Relaxed structures: PdAuIn2

In PdAuIn2, every In atom was replaced by Al or Ag. Each began in the structure of PdAuIn2, and the atoms and the lattice relaxed within its symmetry.

PdAuIn2 (P-3m1), relaxed in PBEsol (VASP):
{"group": "P-3m1", "cell": {"a": 4.206, "c": 5.444}, "sites": [["Au", "1b", 0, 0, 0.5], ["In", "2d", "1/3", "2/3", 0.2338], ["Pd", "1a", 0, 0, 0]]}

PdAuIn2 (P-3m1), relaxed in LDA (GPAW):
{"group": "P-3m1", "cell": {"a": 4.146, "c": 5.418}, "sites": [["Au", "1b", 0, 0, 0.5], ["In", "2d", "1/3", "2/3", 0.2336], ["Pd", "1a", 0, 0, 0]]}

PdAuIn2 (P-3m1), relaxed in TM (VASP):
{"group": "P-3m1", "cell": {"a": 4.199, "c": 5.467}, "sites": [["Au", "1b", 0, 0, 0.5], ["In", "2d", "1/3", "2/3", 0.234], ["Pd", "1a", 0, 0, 0]]}

PdAuIn2 (P-3m1), relaxed in LAK (VASP):
{"group": "P-3m1", "cell": {"a": 4.383, "c": 5.617}, "sites": [["Au", "1b", 0, 0, 0.5], ["In", "2d", "1/3", "2/3", 0.2317], ["Pd", "1a", 0, 0, 0]]}

PdAuAl2 (P-3m1), unstable to distortion according to a learned potential, relaxed in PBEsol (VASP) (doubtful: two programs disagree under PBEsol):
{"group": "P-3m1", "cell": {"a": 3.836, "c": 5.411}, "sites": [["Al", "2d", "1/3", "2/3", 0.2337], ["Au", "1b", 0, 0, 0.5], ["Pd", "1a", 0, 0, 0]]}

PdAuAl2 (P-3m1), unstable to distortion according to a learned potential, relaxed in TM (VASP):
{"group": "P-3m1", "cell": {"a": 3.8, "c": 5.49}, "sites": [["Al", "2d", "1/3", "2/3", 0.2341], ["Au", "1b", 0, 0, 0.5], ["Pd", "1a", 0, 0, 0]]}

PdAuAl2 (P-3m1), unstable to distortion according to a learned potential, relaxed in LAK (VASP):
{"group": "P-3m1", "cell": {"a": 3.807, "c": 5.748}, "sites": [["Al", "2d", "1/3", "2/3", 0.2358], ["Au", "1b", 0, 0, 0.5], ["Pd", "1a", 0, 0, 0]]}

PdAuAg2 (P-3m1), unstable to distortion according to a learned potential, relaxed in r2SCAN (VASP) (doubtful: two programs disagree under PBEsol):
{"group": "P-3m1", "cell": {"a": 4.157, "c": 5.359}, "sites": [["Ag", "2d", "1/3", "2/3", 0.2347], ["Au", "1b", 0, 0, 0.5], ["Pd", "1a", 0, 0, 0]]}

PdAuAg2 (P-3m1), unstable to distortion according to a learned potential, relaxed in PBEsol (VASP) (doubtful: two programs disagree under PBEsol):
{"group": "P-3m1", "cell": {"a": 4.106, "c": 5.305}, "sites": [["Ag", "2d", "1/3", "2/3", 0.2352], ["Au", "1b", 0, 0, 0.5], ["Pd", "1a", 0, 0, 0]]}

PdAuAg2 (P-3m1), unstable to distortion according to a learned potential, relaxed in LDA (GPAW):
{"group": "P-3m1", "cell": {"a": 4.049, "c": 5.285}, "sites": [["Ag", "2d", "1/3", "2/3", 0.2324], ["Au", "1b", 0, 0, 0.5], ["Pd", "1a", 0, 0, 0]]}

PdAuAg2 (P-3m1), unstable to distortion according to a learned potential, relaxed in TM (VASP):
{"group": "P-3m1", "cell": {"a": 4.115, "c": 5.335}, "sites": [["Ag", "2d", "1/3", "2/3", 0.2357], ["Au", "1b", 0, 0, 0.5], ["Pd", "1a", 0, 0, 0]]}

PdAuAg2 (P-3m1), unstable to distortion according to a learned potential, relaxed in LAK (VASP):
{"group": "P-3m1", "cell": {"a": 4.325, "c": 5.515}, "sites": [["Ag", "2d", "1/3", "2/3", 0.2326], ["Au", "1b", 0, 0, 0.5], ["Pd", "1a", 0, 0, 0]]}

PdAuAl2 (P-3m1), held on the lattice of PdAuIn2, relaxed in r2SCAN (VASP):
{"group": "P-3m1", "cell": {"a": 4.237, "c": 5.493}, "sites": [["Al", "2d", "1/3", "2/3", 0.2068], ["Au", "1b", 0, 0, 0.5], ["Pd", "1a", 0, 0, 0]]}

PdAuAl2 (P-3m1), held on the lattice of PdAuIn2, relaxed in PBEsol (VASP):
{"group": "P-3m1", "cell": {"a": 4.206, "c": 5.443}, "sites": [["Al", "2d", "1/3", "2/3", 0.2196], ["Au", "1b", 0, 0, 0.5], ["Pd", "1a", 0, 0, 0]]}

PdAuAl2 (P-3m1), held on the lattice of PdAuIn2, relaxed in TM (VASP):
{"group": "P-3m1", "cell": {"a": 4.199, "c": 5.471}, "sites": [["Al", "2d", "1/3", "2/3", 0.2163], ["Au", "1b", 0, 0, 0.5], ["Pd", "1a", 0, 0, 0]]}

PdAuAl2 (P-3m1), held on the lattice of PdAuIn2, relaxed in LAK (VASP) (doubtful: this method may have relaxed the cell to another structure than the given one):
{"group": "P-3m1", "cell": {"a": 4.383, "c": 5.616}, "sites": [["Al", "2d", "1/3", "2/3", 0.1075], ["Au", "1b", 0, 0, 0.5], ["Pd", "1a", 0, 0, 0]]}
